Relaxed surfaces of Bi12SiO20 (I23)

Miller indices refer to the conventional cell with roughly a = 10.1 Å. A slab's termination, or an adsorbate's site, needn't be the most stable one. Unless it was free, the lattice is the bulk crystal's, which may come from another functional.

A (110) slab with CH3 added as an adsorbate (24 Bi, 1 C, 3 H, 40 O and 2 Si atoms, net moment 1 μB), relaxed in r2SCAN with the first 19 atoms held:
70
Lattice="8.7873 0 0 -2.9291 8.2847 0 0 0 28.9005" pbc="T T F"
Bi 8.181 0.895 6.248
O 1.286 2.175 6.466
O -2.112 7.801 6.827
O 6.961 4.438 6.897
O 3.952 0.492 7.037
Bi 0.303 3.93 7.418
Bi 2.15 6.967 7.463
O 3.851 8.141 7.613
Bi 2.2 0.801 8.01
O -0.746 2.151 8.024
Bi 6.105 5.861 8.106
O 3.421 5.091 8.378
Bi 5.786 2.298 8.572
O -0.702 6.568 8.738
O 1.261 3.929 9.479
O 1.801 7.391 9.528
O 3.623 2.672 9.613
O 6.397 4.114 9.609
Si 2.919 4.158 9.605
O 6.407 1.423 10.407
Bi 0.061 6.38 10.659
Bi 3.648 7.526 10.685
Bi 0.052 2.036 11.015
O 3.255 4.908 11.031
O 2.328 0.03 11.285
O 6.573 6.169 11.493
Bi 5.906 4.205 11.707
Bi 3.651 1.465 12.055
O -0.837 3.547 12.173
O 2.302 7.653 12.269
O 8.147 0.531 12.438
O 1.721 2.472 12.431
Bi 1.941 4.561 13.122
Bi -2.205 7.501 13.318
O 3.655 3.737 13.978
O 4.709 6.613 13.991
O 3.543 0.583 14.06
O 6.548 4.623 14.306
Bi 3.065 8.074 14.314
Bi -0.997 2.911 14.64
O 0.699 4.068 14.94
O 2.189 6.295 15.034
Bi 4.778 4.87 15.409
O 0.826 0.476 15.498
Bi 3.045 1.683 15.781
Bi 0.177 6.457 15.796
O 5.137 2.464 15.96
O 7.179 0.287 16.577
O 7.612 3.301 16.839
O 0.856 8.254 16.789
Si -0.005 0.083 16.851
O 6.105 6.736 17.134
O 0.583 5.646 17.675
Bi 6.134 2.018 17.757
Bi 0.738 3.426 17.947
O 0.482 0.959 18.13
O 5.366 4.093 18.484
Bi 2.59 6.579 18.523
O 3.519 2.178 18.748
Bi 6.418 5.856 19.033
O -0.726 3.555 19.51
O 2.187 4.669 19.491
Bi 2.737 0.386 19.555
O 4.498 6.106 19.879
O 1.713 7.804 19.903
Bi 3.963 3.834 20.126
C -0.347 3.394 20.864
H 0.117 2.416 21.041
H 0.348 4.178 21.182
H 7.542 3.447 21.491

A (110) slab with CH3 added as an adsorbate (24 Bi, 1 C, 3 H, 40 O and 2 Si atoms, net moment 1 μB), relaxed in r2SCAN with the first 19 atoms held:
70
Lattice="8.7873 0 0 -2.9291 8.2847 0 0 0 28.9005" pbc="T T F"
Bi 8.181 0.895 6.248
O 1.286 2.175 6.466
O -2.112 7.801 6.827
O 6.961 4.438 6.897
O 3.952 0.492 7.037
Bi 0.303 3.93 7.418
Bi 2.15 6.967 7.463
O 3.851 8.141 7.613
Bi 2.2 0.801 8.01
O -0.746 2.151 8.024
Bi 6.105 5.861 8.106
O 3.421 5.091 8.378
Bi 5.786 2.298 8.572
O -0.702 6.568 8.738
O 1.261 3.929 9.479
O 1.801 7.391 9.528
O 3.623 2.672 9.613
O 6.397 4.114 9.609
Si 2.919 4.158 9.605
O 6.409 1.418 10.398
Bi 0.053 6.37 10.665
Bi 3.658 7.53 10.686
Bi 0.066 2.052 10.959
O 3.249 4.894 11.039
O 2.332 0.031 11.275
O 6.589 6.188 11.493
Bi 5.951 4.22 11.733
Bi 3.668 1.469 11.992
O -0.792 3.577 12.1
O 2.288 7.662 12.266
O 8.125 0.525 12.357
O 1.736 2.462 12.408
Bi 2.007 4.533 13.125
Bi -2.239 7.562 13.323
O 4.665 6.59 13.929
O 3.563 0.61 14.047
O 3.664 3.685 14.062
O 6.605 4.631 14.284
Bi 2.981 8.067 14.302
Bi -0.976 2.788 14.61
O 0.695 3.993 14.922
O 2.147 6.323 15.076
O 0.416 0.763 15.25
Bi 4.947 5.05 15.449
Bi 3.01 1.867 15.622
Bi 0.058 6.226 15.726
O 5.065 2.266 16.063
O 6.301 6.709 16.52
Si 5.839 8.273 16.646
O 7.115 0.064 16.776
O 7.581 3.101 16.779
O 0.383 8.23 16.773
O 0.607 5.572 17.631
Bi 6.145 1.846 17.81
O 0.665 0.749 17.916
Bi 0.653 3.349 18.047
Bi 2.891 6.286 18.354
O 5.166 3.972 18.821
Bi -0.195 8.182 18.796
O 3.185 1.952 18.967
O 1.942 7.86 19.227
O -0.82 3.416 19.507
O 2.175 4.6 19.564
Bi 6.73 5.147 19.695
O 4.422 6.25 20.065
Bi 3.735 3.468 20.284
H 4.539 8.246 20.661
C 4.36 7.245 21.069
H 3.383 7.256 21.563
H 5.125 7.047 21.831

A (110) slab with CH3 added as an adsorbate (24 Bi, 1 C, 3 H, 40 O and 2 Si atoms, net moment 1 μB), relaxed in r2SCAN with the first 19 atoms held:
70
Lattice="8.7873 0 0 -2.9291 8.2847 0 0 0 28.9005" pbc="T T F"
Bi 8.181 0.895 6.248
O 1.286 2.175 6.466
O -2.112 7.801 6.827
O 6.961 4.438 6.897
O 3.952 0.492 7.037
Bi 0.303 3.93 7.418
Bi 2.15 6.967 7.463
O 3.851 8.141 7.613
Bi 2.2 0.801 8.01
O -0.746 2.151 8.024
Bi 6.105 5.861 8.106
O 3.421 5.091 8.378
Bi 5.786 2.298 8.572
O -0.702 6.568 8.738
O 1.261 3.929 9.479
O 1.801 7.391 9.528
O 3.623 2.672 9.613
O 6.397 4.114 9.609
Si 2.919 4.158 9.605
O 6.41 1.418 10.397
Bi 0.053 6.37 10.666
Bi 3.658 7.529 10.685
Bi 0.067 2.048 10.957
O 3.251 4.895 11.038
O 2.334 0.031 11.275
O 6.592 6.186 11.494
Bi 5.955 4.217 11.734
Bi 3.667 1.472 11.992
O -0.789 3.575 12.096
O 2.289 7.661 12.267
O 8.123 0.524 12.355
O 1.735 2.458 12.409
Bi 2.007 4.531 13.127
Bi -2.242 7.558 13.322
O 4.665 6.585 13.924
O 3.57 0.615 14.046
O 3.668 3.68 14.06
O 6.61 4.627 14.282
Bi 2.973 8.062 14.3
Bi -0.97 2.777 14.614
O 0.703 3.98 14.921
O 2.145 6.315 15.069
O 0.402 0.762 15.25
Bi 4.949 5.042 15.441
Bi 3.012 1.863 15.629
Bi 0.046 6.217 15.718
O 5.068 2.261 16.08
O 6.305 6.706 16.509
Si 5.85 8.269 16.65
O 7.127 0.059 16.815
O 7.595 3.096 16.78
O 0.377 8.218 16.753
O 0.569 5.58 17.631
Bi 6.154 1.848 17.826
O 0.698 0.742 17.908
Bi 0.644 3.39 18.055
Bi 2.955 6.322 18.33
Bi -0.185 8.161 18.778
O 3.181 1.943 18.946
O 5.164 3.989 18.868
O 1.971 7.895 19.172
O -0.821 3.439 19.52
O 2.24 4.642 19.573
Bi 6.714 5.164 19.755
O 4.534 6.46 19.922
H 7.994 0.181 20.137
Bi 3.721 3.419 20.288
C 4.644 7.631 20.71
H 3.671 7.938 21.1
H 5.307 7.434 21.564

A (110) slab (24 Bi, 40 O and 2 Si atoms), relaxed in r2SCAN with the first 19 atoms held:
66
Lattice="8.7873 0 0 -2.9291 8.2847 0 0 0 28.9005" pbc="T T F"
Bi 8.181 0.895 6.248
O 1.286 2.175 6.466
O -2.112 7.801 6.827
O 6.961 4.438 6.897
O 3.952 0.492 7.037
Bi 0.303 3.93 7.418
Bi 2.15 6.967 7.463
O 3.851 8.141 7.613
Bi 2.2 0.801 8.01
O -0.746 2.151 8.024
Bi 6.105 5.861 8.106
O 3.421 5.091 8.378
Bi 5.786 2.298 8.572
O -0.702 6.568 8.738
O 1.261 3.929 9.479
O 1.801 7.391 9.528
O 3.623 2.672 9.613
O 6.397 4.114 9.609
Si 2.919 4.158 9.605
O 6.41 1.428 10.408
Bi 0.034 6.378 10.667
Bi 3.646 7.545 10.694
Bi 0.067 2.044 10.988
O 3.245 4.9 11.038
O 2.336 0.041 11.293
O 6.583 6.177 11.474
Bi 5.952 4.207 11.719
Bi 3.673 1.459 12.055
O -0.79 3.587 12.108
O 2.308 7.69 12.299
O 8.139 0.541 12.411
O 1.73 2.486 12.426
Bi 1.983 4.565 13.057
Bi -2.223 7.537 13.334
O 3.65 3.719 13.979
O 4.687 6.607 13.966
O 3.544 0.603 14.092
O 6.567 4.601 14.287
Bi 3.071 8.099 14.336
Bi -0.955 2.88 14.676
O 0.694 4.131 14.919
O 2.184 6.366 15.102
O 0.611 0.554 15.355
Bi 4.824 4.895 15.405
Bi 2.959 1.814 15.698
Bi 0.139 6.305 15.728
O 5.061 2.38 15.982
Si 0.012 0.003 16.786
O 7.164 0.176 16.77
O 7.597 3.267 16.788
O 3.429 0.025 16.866
O 6.201 6.646 16.909
O 0.572 5.676 17.657
Bi 6.086 2.078 17.815
O 0.721 0.782 18.018
Bi 0.549 3.574 18.296
O 5.198 4.158 18.37
Bi 2.939 6.481 18.387
O 3.456 2.205 18.777
Bi 2.913 0.212 18.932
Bi 6.519 5.745 18.975
O 2.066 8.034 19.356
O -1.07 3.92 19.509
O 2.193 4.754 19.571
O 4.543 6.078 19.934
Bi 3.97 3.868 20.146
